Relaxed structures: P-31m Li2ZrF6(10-10) on P42/mnm SnO2(100)

2 cells of Li2ZrF6(10-10) on 3 of SnO2(100), with [0001] along [010]; the film is strained by +3.1% and −2.0% in the plane and −0.2% along its normal. The learned potential PET-MAD placed the film on the substrate, for up to three pairs of terminations. DFT then relaxed up to 6 Å on each side of the interface, with the rest of the substrate held and the rest of the film rigid, and the same atoms of each slab alone.

The interface (60 F, 20 Li, 48 O, 24 Sn and 10 Zr atoms), relaxed in r2SCAN+rVV10:
162
Lattice="0 4.7519 0 -9.6145 0 0 0 0 53.76" pbc="T T F"
O -6.41 1.725 6.84
O -3.206 1.725 6.84
O -0.001 1.725 6.84
Sn -8.013 2.321 7.874
Sn -4.808 2.321 7.874
Sn -1.603 2.321 7.874
O -6.41 3.425 8.733
O -3.205 3.425 8.733
O 0 3.425 8.733
O -8.013 0.973 9.391
O -4.809 0.973 9.391
O -1.604 0.973 9.391
Sn -6.411 0.005 10.276
Sn -3.206 0.005 10.276
Sn -0.001 0.005 10.276
O -8.013 3.822 11.184
O -4.809 3.822 11.184
O -1.604 3.822 11.184
O -6.41 1.451 11.735
O -3.205 1.451 11.735
O 0 1.451 11.735
Sn -8.012 2.376 12.648
Sn -4.807 2.376 12.648
Sn -1.602 2.376 12.648
O -6.41 3.3 13.571
O -3.205 3.3 13.571
O 0 3.3 13.571
O -8.012 0.923 14.1
O -4.807 0.923 14.1
O -1.602 0.923 14.1
Sn -6.41 0 15.024
Sn -3.205 0 15.024
Sn 0 0 15.024
O -8.012 3.828 15.947
O -4.807 3.828 15.947
O -1.602 3.828 15.947
O -6.41 1.452 16.476
O -3.205 1.452 16.476
O 0 1.452 16.476
Sn -8.012 2.376 17.4
Sn -4.807 2.376 17.4
Sn -1.602 2.376 17.4
O -6.41 3.3 18.323
O -3.205 3.3 18.323
O 0 3.3 18.323
O -8.012 0.923 18.852
O -4.807 0.923 18.852
O -1.602 0.923 18.852
Sn -6.41 0 19.776
Sn -3.205 0 19.776
Sn 0 0 19.776
O -8.009 3.809 20.653
O -4.802 3.813 20.679
O -1.611 3.808 20.678
O -6.396 1.421 21.261
O -3.201 1.436 21.267
O -0.014 1.412 21.268
Sn -8.009 2.387 22.108
Sn -4.792 2.393 22.166
Sn -1.617 2.388 22.175
O -9.609 3.39 22.928
O -6.408 3.384 22.967
O -3.209 3.383 23.067
O -8.015 1.106 23.691
O -4.788 1.077 23.739
O -1.611 1.063 23.769
Sn -9.6 4.697 24.456
Sn -6.429 4.736 24.464
Sn -3.194 4.696 24.661
O -1.515 3.808 25.399
O -8.021 3.919 25.378
O -4.892 4.032 25.53
F -2.842 0.849 26.641
F -9.354 1.846 26.888
Li -0.907 3.275 27.077
F -6.899 0.569 27.204
Li -5.819 3.71 27.22
F -4.81 2.206 27.396
F -0.095 4.515 28.375
Zr -8.269 1.229 28.472
Zr -3.526 1.307 28.541
F -1.969 2.602 28.461
F -7.028 2.826 28.505
F -4.861 4.566 28.621
F -2.568 0.072 29.854
F -9.177 2.372 29.89
Li -1.046 3.629 29.894
F -7.468 0.127 29.967
F -4.294 2.425 30.013
Li -5.914 3.639 29.957
F -0.276 0.028 31.342
F -6.691 2.486 31.343
F -1.874 2.478 31.339
Li -8.297 3.63 31.319
Li -3.454 3.654 31.332
F -5.062 0.042 31.351
F -7.49 0.038 32.743
F -2.682 0.038 32.743
Zr -5.876 1.263 32.744
Zr -1.068 1.263 32.744
F -9.071 2.491 32.744
F -4.263 2.491 32.744
F -5.09 0.049 34.159
F -0.283 0.049 34.159
F -6.665 2.476 34.159
F -1.857 2.476 34.159
Li -8.28 3.639 34.156
Li -3.473 3.639 34.156
F -7.494 0.054 35.563
F -2.687 0.054 35.563
F -9.068 2.478 35.57
F -4.26 2.478 35.57
Li -5.877 3.639 35.569
Li -1.07 3.639 35.569
F -5.086 0.038 36.982
F -0.279 0.038 36.982
Zr -8.279 1.263 36.983
Zr -3.472 1.263 36.983
F -6.667 2.491 36.983
F -1.86 2.491 36.983
F -7.494 0.049 38.398
F -2.686 0.049 38.398
F -9.068 2.476 38.398
F -4.261 2.476 38.398
Li -5.877 3.639 38.395
Li -1.069 3.639 38.395
F -5.091 0.054 39.802
F -0.283 0.054 39.802
F -6.664 2.478 39.809
F -1.857 2.478 39.809
Li -8.281 3.639 39.808
Li -3.473 3.639 39.808
F -7.49 0.038 41.221
F -2.682 0.038 41.221
Zr -5.876 1.263 41.222
Zr -1.068 1.263 41.222
F -9.071 2.491 41.222
F -4.263 2.491 41.222
F -5.081 0.042 42.63
F -0.274 0.042 42.63
F -6.673 2.48 42.632
F -1.866 2.48 42.632
Li -8.279 3.636 42.642
Li -3.472 3.636 42.642
Li -5.877 3.642 44.017
Li -1.069 3.642 44.017
F -7.481 0.055 44.07
F -2.674 0.055 44.07
F -9.081 2.471 44.072
F -4.273 2.471 44.072
Zr -8.281 1.263 45.501
Zr -3.474 1.263 45.501
F -6.715 2.541 45.483
F -1.908 2.541 45.483
F -5.041 4.738 45.481
F -0.234 4.738 45.481
Li -5.877 3.64 46.728
Li -1.07 3.64 46.728
F -7.333 0.166 46.891
F -2.525 0.166 46.891
F -9.232 2.359 46.89
F -4.425 2.359 46.89

The strained slab of P-31m Li2ZrF6(10-10) alone (60 F, 20 Li and 10 Zr atoms), relaxed in r2SCAN+rVV10:
90
Lattice="0 4.7519 0 -9.6145 0 0 0 0 33.6" pbc="T T F"
F -7.337 0.176 6.897
F -2.53 0.176 6.897
F -9.22 2.366 6.897
F -4.413 2.366 6.897
Li -5.875 3.648 7.048
Li -1.068 3.648 7.048
Zr -8.278 1.271 8.288
Zr -3.471 1.271 8.288
F -6.709 2.549 8.305
F -1.902 2.549 8.305
F -5.04 4.746 8.305
F -0.233 4.746 8.305
F -7.477 0.064 9.719
F -2.669 0.064 9.719
F -9.08 2.478 9.719
F -4.272 2.478 9.719
Li -5.874 3.646 9.764
Li -1.067 3.646 9.764
Li -8.278 3.646 11.136
Li -3.47 3.646 11.136
F -5.077 0.053 11.153
F -0.27 0.053 11.153
F -6.671 2.488 11.154
F -1.864 2.488 11.154
F -7.487 0.045 12.561
F -2.68 0.045 12.561
Zr -5.873 1.27 12.562
Zr -1.066 1.27 12.562
F -9.068 2.498 12.562
F -4.261 2.498 12.562
F -5.088 0.057 13.976
F -0.281 0.057 13.976
F -6.662 2.483 13.977
F -1.855 2.483 13.977
Li -8.278 3.646 13.974
Li -3.471 3.646 13.974
F -7.492 0.061 15.38
F -2.685 0.061 15.38
F -9.065 2.485 15.388
F -4.258 2.485 15.388
Li -5.875 3.647 15.386
Li -1.068 3.647 15.386
F -5.084 0.045 16.8
F -0.277 0.045 16.8
Zr -8.277 1.27 16.8
Zr -3.47 1.27 16.8
F -6.665 2.498 16.8
F -1.857 2.498 16.8
F -7.491 0.057 18.215
F -2.684 0.057 18.215
F -9.066 2.483 18.216
F -4.259 2.483 18.216
Li -5.874 3.646 18.212
Li -1.067 3.646 18.212
F -5.088 0.061 19.619
F -0.281 0.061 19.619
F -6.662 2.485 19.627
F -1.854 2.485 19.627
Li -8.278 3.647 19.625
Li -3.471 3.647 19.625
F -7.487 0.045 21.039
F -2.68 0.045 21.039
Zr -5.873 1.27 21.039
Zr -1.066 1.27 21.039
F -9.068 2.498 21.04
F -4.261 2.498 21.04
F -5.079 0.049 22.447
F -0.272 0.049 22.447
F -6.671 2.488 22.449
F -1.864 2.488 22.449
Li -8.277 3.644 22.46
Li -3.47 3.644 22.46
Li -5.875 3.649 23.835
Li -1.067 3.649 23.835
F -7.479 0.062 23.888
F -2.672 0.062 23.888
F -9.078 2.478 23.89
F -4.271 2.478 23.89
Zr -8.279 1.27 25.319
Zr -3.471 1.27 25.319
F -6.713 2.549 25.301
F -1.906 2.549 25.301
F -5.039 4.745 25.298
F -0.232 4.745 25.298
Li -5.875 3.647 26.546
Li -1.068 3.647 26.546
F -7.33 0.173 26.709
F -2.523 0.173 26.709
F -9.23 2.367 26.708
F -4.423 2.367 26.708
